Relaxed structures: amorphous Sb9Te53S38

A learned potential made each cell by melting and quenching, and DFT then relaxed it at 0 K.

A cell of the glass, with its volume free (S37Sb8Te52), relaxed in r2SCAN+rVV10:
97
Lattice="14.6269 0 0 0 14.6269 0 0 0 14.6269" pbc="T T T"
Te 11.301 1.296 0.048
Sb 7.312 6.607 0.111
Sb 4.292 2.629 0.236
S 6.899 9.021 0.324
Te 9.861 10.694 0.337
Te 14.481 6.239 0.366
Te 10.337 4.121 0.454
S 0.671 0.913 0.618
S 3.448 8.208 0.592
S 13.001 12.59 0.572
Te 10.27 7.195 0.841
S 3.429 4.777 0.879
Te 6.306 12.704 0.853
S 14.331 11.136 1.11
S 3.259 11.413 1.48
S 11.261 12.249 1.585
S 13.617 4.016 1.792
Te 7.949 0.083 1.901
Sb 5.27 8.715 2.243
S 11.894 0.67 2.25
Sb 1.056 2.856 2.273
Te 3.334 13.963 2.511
S 6.379 6.544 2.605
Te 9.348 3.576 2.936
Sb 12.288 2.623 3.773
S 3.117 7.244 3.769
S 14.6 7.706 3.761
Te 5.564 2.571 3.912
S 3.46 1.433 4.032
Te 11.279 6.23 3.964
Te 8.487 7.924 4.136
S 0.012 1.605 4.154
S 4.674 12.82 4.197
Te 1.569 9.389 4.308
Te 8.512 13.83 4.431
Te 12.403 8.71 4.55
Te 0.078 13.313 4.507
S 14.304 10.958 5.141
Te 11.946 13.51 5.177
S 3.463 11.853 5.499
S 9.87 9.468 5.562
S 0.961 4.144 5.681
S 11.815 1.15 5.827
Te 6.86 1.139 5.866
Te 3.813 6.483 5.942
Te 6.419 8.845 5.959
Te 9.438 3.327 6.542
Te 11.783 4.882 6.478
S 1.574 5.7 6.749
Te 6.641 11.547 6.721
S 7.814 5.075 6.779
Te 1.038 2.013 7.062
Te 2.504 9.047 7.211
Te 2.791 13.374 7.472
Te 9.221 8.522 7.758
Te 14.019 8.443 8.05
Te 5.087 2.762 8.193
Te 0.895 11.252 8.171
S 8.373 14.059 8.166
Te 8.976 11.649 8.307
S 11.287 0.967 9.006
Te 12.71 2.904 9.147
Te 4.897 5.55 9.182
Te 7.661 5.682 9.17
Te 4.953 11.625 9.168
S 12.017 12.052 9.168
Te 2.202 3.018 9.322
Te 11.549 8.322 9.423
Te 4.777 8.69 9.524
Te 7.269 2.547 10.086
Te 6.783 14.383 10.066
S 11.071 4.293 10.41
Sb 12.653 14.112 10.419
Te 2.058 14.23 10.549
S 0.372 4.435 10.581
S 1.593 6.121 10.677
Te 0.206 8.086 10.805
Te 2.471 11.486 10.962
Sb 11.233 11.119 11.335
Te 9.775 2.815 11.839
S 7.597 7.285 12.02
S 13.588 10.847 12.06
S 10.98 13.512 12.086
Te 5.79 8.857 12.229
Te 4.467 0.298 12.33
S 3.674 2.582 12.437
Te 10.888 7.095 12.726
S 4.109 11.735 12.908
Te 12.918 5.2 12.975
Te 8.106 12.231 13.446
Te 7.269 1.291 13.49
Te 13.944 1.741 13.508
S 0.698 8.248 13.635
Te 4.287 6.494 13.813
Sb 13.299 9.503 14.128
S 6.546 3.44 14.303
S 2.487 11.732 14.276

A cell of the glass, with its volume free (S38Sb10Te53), relaxed in r2SCAN+rVV10:
101
Lattice="14.7327 0 0 0 14.7327 0 0 0 14.7327" pbc="T T T"
Te 3.492 3.359 0.067
S 6.229 8.139 0.109
S 12.499 3.166 0.295
Te 6.419 10.426 0.541
Te 3.616 7.591 0.741
Te 0.133 2.952 0.883
S 10.926 0.196 1.141
Te 9.312 2.036 1.255
Te 12.644 8.581 1.338
S 7.536 4.658 1.354
S 10.032 11.404 1.453
S 1.425 6.445 1.57
Te 4.746 5.131 1.796
Sb 13.331 12.184 1.865
S 0.277 14.1 2.007
S 4.207 14.417 2.04
Te 11.446 5.305 2.513
Sb 2.018 12.401 2.606
Sb 9.84 13.398 2.908
Te 5.132 10.592 3.048
S 10.096 3.296 3.135
Te 5.983 13.227 3.223
S 0.1 10.906 3.343
Te 5.848 2.655 3.641
Te 0.031 3.435 3.629
S 8.725 8.082 3.641
S 12.025 12.843 3.924
S 3.462 2.675 4.063
Te 13.366 1.082 4.306
Te 5.552 7.088 4.303
S 3.215 6.387 4.576
Te 14.172 7.699 4.624
Te 10.363 6.592 4.7
S 8.395 11.809 4.782
S 2.502 13.149 4.897
S 9.537 0.609 5.399
Te 2.02 8.424 5.367
Te 6.615 4.636 5.564
Sb 8.42 9.506 5.69
Sb 0.271 12.936 5.957
Te 3.052 1.629 6.193
Te 13.891 5.405 6.164
S 10.797 9.772 6.263
Sb 10.47 12.232 6.438
Te 11.812 1.877 6.456
Te 4.705 10.413 6.535
Te 7.81 0.634 6.995
S 0.973 10.817 7.091
Te 8.242 6.537 7.387
S 7.548 2.897 7.551
S 13.933 2.72 7.68
Te 2.618 3.825 7.813
S 1.158 14.324 7.842
S 4.579 12.29 7.985
Te 4.742 8.127 8.172
Sb 13.545 10.023 8.229
S 12.573 12.272 8.213
Te 0.943 6.988 8.316
S 8.752 12.125 8.253
Te 10.005 4.703 8.409
Te 11.98 6.651 8.412
S 4.696 4.575 8.786
Sb 2.347 12.62 9.175
S 13.473 2.538 9.644
Te 2.222 9.123 9.783
Te 6.537 9.331 9.924
Te 10.583 0.308 9.959
Sb 10.327 12.009 10.131
S 3.624 14.64 10.091
Te 10.903 8.805 10.263
Te 7.871 1.444 10.448
S 14.643 10.255 10.432
Te 0.819 1.438 10.507
Te 14.314 6.031 10.58
Te 5.038 3.293 10.874
Te 7.547 6.903 10.905
S 0.156 13.954 11.234
Te 5.346 13.464 11.326
S 8.127 11.6 11.408
S 10.967 3.556 11.807
S 4.289 11.346 11.863
Te 1.813 5.49 12.184
Te 8.576 4.222 12.338
Te 12.67 9.241 12.319
Te 2.886 8.106 12.393
Te 5.651 5.566 12.455
Te 11.504 0.55 12.561
S 7.931 0.559 12.648
S 0.759 2.512 12.556
S 11.534 12.867 12.981
S 8.808 10.57 13.056
Te 12.27 4.912 13.344
Te 0.371 14.298 13.744
Te 0.579 11.546 13.823
Te 5.904 2.005 13.867
S 11.131 8.465 14.213
Te 3.397 11.224 14.154
Sb 9.393 12.712 14.222
Te 4.722 14.198 14.3
Te 14.596 6.979 14.608
Te 9.013 5.788 14.721

A cell of the glass, with its volume free (S37Sb8Te51), relaxed in r2SCAN+rVV10:
96
Lattice="14.4257 0 0 0 14.4257 0 0 0 14.4257" pbc="T T T"
Te 5.875 1.694 0.021
S 9.168 3.768 0.217
Te 3.81 4.536 0.448
S 12.942 3.98 0.484
Te 1.578 6.241 0.459
Te 10.708 9.425 0.621
S 8.094 12.502 0.887
Te 4.688 9.298 0.976
S 3.854 0.387 1.112
S 0.885 12.21 1.409
S 4.587 13.003 1.542
Te 6.42 7.2 1.871
S 11.883 13.085 1.859
Sb 10.379 0.727 2.034
S 8.808 9.213 2.052
S 12.308 8.256 2.234
Sb 13.973 14.186 2.425
Te 7.832 2.85 2.524
S 4.817 5.488 2.465
Te 2.589 8.923 2.702
Te 8.886 11.456 3.092
Te 0.85 5.636 3.208
S 11.943 1.793 3.547
Te 8.919 5.238 3.486
Sb 13.198 10.659 3.468
S 5.366 13.313 3.498
Te 0.887 2.934 3.643
Te 11.711 4.776 3.71
S 8.938 14.134 3.832
Te 3.575 2.348 3.986
Te 11.164 7.461 4.303
Te 5.987 11.132 4.315
Te 2.364 13.199 4.537
S 6.671 2.181 4.702
S 14.34 12.997 4.756
S 0.006 9.243 5.049
Te 3.145 10.519 5.014
S 11.377 10.742 5.19
Sb 6.085 4.498 5.4
Te 9.16 1.036 5.95
Te 4.218 7.44 6.103
S 3.899 3.464 6.151
Te 11.931 0.372 6.294
Te 1.173 6.653 6.3
Te 7.084 8.309 6.309
Te 11.341 3.996 6.912
Sb 12.927 9.97 6.974
S 5.424 14.031 7.083
Te 10.331 6.579 7.269
S 7.216 4.71 7.565
Te 7.728 13.214 7.609
Te 1.136 4.313 7.696
Te 1.898 0.278 7.956
S 12.351 7.753 7.976
S 3.142 11.122 8.221
S 4.39 6.549 8.385
Te 10.411 11.507 8.379
Te 0.886 12.105 8.351
S 9.15 1.778 8.692
Te 12.295 13.784 8.902
Te 6.771 2.708 9.038
Te 7.284 8.943 8.962
S 10.553 3.168 9.145
Te 3.72 3.056 9.187
Sb 4.573 13.044 9.166
S 6.615 11.6 9.275
S 2.838 7.226 9.478
Te 13.566 4.908 9.567
Te 0.076 1.449 9.697
Te 8.137 6.362 10.321
S 6.7 0.43 10.642
Te 3.902 9.209 10.636
S 10.457 10.91 10.752
S 12.43 10.545 11.136
S 5.996 5.625 11.221
Te 12.94 8.11 11.221
Te 2.686 3.119 11.818
Te 0.836 5.24 11.907
S 11.292 4.827 11.965
Te 4.815 0.647 12.055
Te 9.593 0.648 12.137
Te 0.477 13.852 12.058
S 4.792 11.436 12.176
Te 1.461 9.973 12.26
Te 5.043 7.42 12.592
Te 9.17 7.684 12.608
Te 8.121 2.994 12.692
Sb 13.028 3.018 12.678
Te 7.127 9.679 12.911
S 11.514 1.069 13.416
S 3.192 11.434 13.411
S 13.103 7.707 13.583
S 8.925 11.566 13.753
Te 14.014 11.654 13.901
Te 0.685 1.291 14.053
Sb 11.319 5.725 14.218

A cell of the glass, with its volume free (S38Sb10Te53), relaxed in r2SCAN+rVV10:
101
Lattice="14.6814 0 0 0 14.6814 0 0 0 14.6814" pbc="T T T"
S 14.037 2.895 0.491
Te 13.532 5.457 0.536
Te 4.27 5.634 0.48
Sb 1.655 11.081 0.475
Te 5.843 2.443 0.909
Te 13.488 8.596 0.851
Te 10.382 11.668 0.902
Te 1.558 0.323 1.021
Te 6.288 14.106 0.972
Te 10.577 1.405 1.132
Te 8.468 8.643 1.104
Te 8.274 5.806 1.528
S 3.342 9.215 1.681
Te 6.575 11.263 1.653
S 2.402 2.553 2.13
S 7.782 3.014 2.137
S 2.971 13.517 2.064
Te 1.803 7.198 2.157
Te 11.166 13.805 2.575
S 4.222 2.198 2.849
Te 10.506 9.599 2.769
S 0.213 5.151 3.025
S 0.015 10.755 3.466
S 5.429 6.51 3.586
S 10.914 3.995 3.769
Te 12.996 2.731 4.163
Te 7.411 11.977 4.187
S 12.895 10.653 4.384
S 14.428 14.016 4.356
S 8.55 6.167 4.591
Te 3.402 6.966 4.636
S 3.582 9.492 4.807
S 0.74 1.048 4.858
S 11.551 7.476 4.91
Sb 1.444 12.292 4.862
Sb 9.578 1.588 4.981
Sb 6.82 4.451 5.033
Sb 14.191 5.551 5.345
Te 5.289 14.575 5.356
S 0.454 7.867 5.493
Te 7.079 9.698 5.662
Te 11.01 12.685 5.812
S 11.869 1.466 5.938
Sb 10.504 5.396 5.903
S 1.579 4.411 5.991
Sb 13.071 8.842 6.388
S 4.756 9.826 6.415
S 8.511 3.12 6.57
S 9.236 14.217 6.624
Te 3.93 1.883 6.692
S 6.053 5.885 6.943
S 0.351 11.346 6.943
Te 1.511 0.436 7.221
Te 10.504 10.525 7.545
Te 6.259 13.318 7.683
Te 13.752 13.126 7.975
Te 8.659 7.055 8.223
Te 13.865 2.35 8.494
Te 1.408 4.887 8.468
S 1.641 8.937 8.628
Te 13.128 6.857 8.706
Te 3.177 7.04 8.707
Te 5.406 4.527 8.832
S 4.081 13.123 8.785
Te 11.203 3.271 9.142
Te 10.333 0.13 9.329
Te 10.857 8.003 9.672
Te 6.806 0.849 9.838
Te 9.274 12.147 9.771
Sb 3.907 0.733 10.022
Te 8.054 4.726 9.969
Te 4.858 10.542 10.086
Te 0.839 13.504 10.06
Te 2.251 9.968 10.729
Te 0.397 1.836 10.962
S 5.751 8.422 11.141
Te 7.997 9.236 11.316
S 4.393 3.323 11.498
Te 0.937 4.65 11.65
S 10.883 0.397 11.79
Te 7.113 12.962 11.776
Sb 11.897 2.708 11.869
S 12.581 9.904 11.888
Te 6.67 2.818 12.042
Te 12.119 12.307 12.097
Te 9.79 5.817 12.191
S 3.785 14.362 12.308
Te 13.257 5.853 12.36
S 9.798 3.549 12.993
Te 3.125 6.948 13.049
S 7.728 10.837 13.08
Te 3.045 1.632 13.526
S 3.497 11.096 13.518
S 0.733 12.959 13.533
Te 11.309 8.843 13.611
Te 8.373 14.451 13.83
Te 6.834 5.844 13.858
S 0.478 9.16 13.944
S 13.439 12.792 14.073
Sb 4.659 9.025 14.258
S 12.659 1.601 14.448

A cell of the glass, with its volume free (S38Sb8Te53), relaxed in r2SCAN+rVV10:
99
Lattice="14.6136 0 0 0 14.6136 0 0 0 14.6136" pbc="T T T"
S 11.916 0.972 0.03
S 13.325 8.408 0.044
Te 11.897 5.914 0.191
Sb 1.472 7.794 0.314
S 7.027 14.238 0.266
Te 14.248 12.211 0.535
S 5.846 11.23 0.675
Te 9.083 12.84 0.838
Sb 7.57 8.125 0.904
S 7.627 5.642 1.049
Te 3.898 6.324 1.026
S 5.216 2.654 1.355
S 1.624 1.277 1.545
Sb 0.897 4.329 1.681
Sb 3.765 10.323 1.736
Te 11.861 11.659 2.079
S 0.386 6.656 2.284
Te 10.978 8.64 2.424
Te 11.347 0.162 2.512
S 3.182 12.638 2.528
S 8.139 2.522 2.659
Sb 3.694 1.682 2.958
S 0.623 9.845 3.028
S 0.668 0.563 3.209
Te 0.858 12.455 3.201
Te 10.454 2.974 3.331
S 9.008 8.274 3.584
Te 9.172 11.947 3.743
S 5.018 9.538 3.765
Te 13.736 3.367 3.866
S 3.003 3.904 3.851
Te 3.56 7.681 4.215
S 9.935 14.067 4.493
Te 6.948 1.759 4.576
Te 9.158 5.326 4.646
Te 13.362 6.069 4.588
S 12.313 9.057 4.843
Te 1.306 8.962 5.143
Te 6.038 12.806 5.41
Sb 1.956 3.212 6.008
S 13.226 0.129 6.081
Te 12.591 12.411 6.132
Te 3.334 13.019 6.075
S 11.111 8.384 6.254
Te 7.674 3.782 6.429
Te 6.339 10.256 6.625
S 1.796 5.542 6.718
Te 11.706 5.85 6.812
S 5.363 6.552 7.042
Te 10.335 2.385 7.081
S 4.079 2.98 7.308
Te 0.285 11.483 7.39
S 12.393 0.929 7.781
Te 8.416 11.666 7.889
Te 6.613 0.516 8.342
Te 3.605 9.697 8.349
Sb 3.693 5.177 8.363
S 13.579 6.674 8.393
S 8.559 6.217 8.619
Te 3.322 14.003 8.635
Te 9.312 0.386 8.734
Te 14.273 2.749 8.739
Te 10.019 9.68 8.761
Te 6.548 7.554 8.858
S 12.687 8.022 9.558
Te 0.186 13.204 9.728
Te 4.663 11.849 9.98
S 1.385 3.972 10.101
Te 1.384 9.055 10.089
S 5.979 4.218 10.159
S 11.175 4.872 10.157
Te 12.368 11.833 10.289
Te 8.657 4.561 10.428
Te 5.766 1.895 10.718
Te 12.791 2.565 11.071
Te 2.248 1.955 11.184
S 2.597 7.351 11.291
Te 11.593 6.835 11.511
Te 9.167 9.302 11.458
Te 8.423 1.137 11.887
Te 1.854 11.432 11.937
S 5.199 13.605 11.922
Te 8.26 11.813 11.97
Te 14.552 0.758 12.314
Te 0.923 6.103 12.664
S 13.295 8.961 12.732
Sb 5.636 10.428 12.946
Te 12.216 11.32 13.004
Te 3.122 13.979 13.059
Te 4.715 5.324 13.216
S 6.436 8.13 13.203
Te 10.708 14.089 13.269
S 3.074 9.989 13.419
S 8.186 5.078 13.753
Te 3.9 2.718 13.852
Te 10.214 3.778 13.961
S 7.694 1.41 14.228
S 13.739 4.396 14.357
S 9.838 8.355 14.58

A cell of the glass, with its volume free (S38Sb10Te53), relaxed in r2SCAN+rVV10:
101
Lattice="14.7163 0 0 0 14.7163 0 0 0 14.7163" pbc="T T T"
Te 11.038 1.292 0.127
S 2.771 2.996 0.187
Te 1.274 12.237 0.233
S 7.467 7.404 0.262
Te 1.85 0.42 0.433
S 0.331 8.515 0.62
S 13.601 12.207 0.59
S 12.715 5.504 0.859
Te 8.777 9.479 0.883
S 7.17 14.495 0.936
S 5.643 7.909 0.987
Te 7.054 3.946 1.193
S 10.034 12.09 1.197
S 2.662 5.788 1.908
Te 12.845 7.809 1.858
Te 13.495 14.493 1.899
Sb 2.233 8.285 2.145
Te 4.647 2.364 2.34
Te 4.365 12.514 2.55
S 10.696 2.729 2.749
Te 0.699 4.488 2.742
Te 7.809 12.152 3.155
Te 10.288 7.149 3.318
Te 1.743 11.601 3.306
Te 13.04 2.363 3.416
Te 13.221 10.739 3.395
Te 5.059 5.469 3.556
Te 11.465 13.179 3.594
Te 9.369 1.011 3.843
Te 2.056 2.308 3.927
S 6.477 8.98 3.946
S 1.013 8.089 4.245
Te 7.76 5.044 4.433
S 5.963 1.813 4.46
S 5.717 12.52 4.55
S 9.364 11.039 4.626
S 5.064 7.724 4.738
Te 11.931 5.694 4.944
S 3.033 14.409 5.413
Te 1.42 5.983 5.467
S 14.651 14.072 5.578
Sb 8.325 8.999 5.652
S 1.938 10.917 5.744
S 5.033 2.693 6.082
Te 13.469 10.034 6.065
Te 14.516 2.034 6.219
Te 9.274 2.843 6.21
Te 12.39 13.74 6.213
S 14.462 4.472 6.715
S 11.251 9.212 6.743
Sb 4.922 0.338 6.887
Sb 4.939 10.242 6.86
Te 7.112 6.075 6.951
Sb 2.02 12.942 7.154
S 8.907 13.857 7.324
Te 11.671 6.948 7.417
S 7.321 10.47 7.381
Te 1.03 7.523 7.893
Te 10.275 0.865 8.097
Te 1.852 2.58 8.206
Te 3.633 6.639 8.205
S 4.339 12.227 8.18
Te 8.931 4.725 8.495
S 3.242 0.703 8.842
S 4.715 8.634 8.856
Te 14.104 11.617 9.059
Te 12.918 3.88 9.606
S 5.299 3.5 9.68
Te 10.559 12.376 9.802
Te 6.245 1.172 9.958
Te 7.787 12.849 9.955
Te 13.178 9.351 10.346
Te 8.824 1.924 10.39
S 0.58 12.816 10.834
Te 0.884 8.109 10.942
Te 6.661 4.986 10.971
S 9.767 7.081 10.961
Te 2.522 11.357 11.093
S 11.109 3.759 11.177
Sb 0.081 2.483 11.361
S 1.864 4.173 11.466
S 9.712 9.001 11.744
Te 5.188 9.084 12.052
S 13.057 6.6 12.183
S 3.603 7.221 12.35
Te 11.582 12.315 12.354
Te 12.213 0.292 12.491
Te 7.142 11.731 12.488
Sb 3.586 2.738 12.637
S 1.464 9.817 12.608
Te 4.734 13.332 12.662
S 2.312 0.349 12.759
Sb 10.86 5.722 12.783
Te 5.061 5.488 13.24
S 13.801 3.165 13.526
Te 6.37 0.745 13.557
Sb 14.539 5.51 13.868
Te 10.884 8.828 13.945
Te 8.854 3.064 14.015
Sb 9.046 13.587 14.268
Te 4.933 10.022 14.655
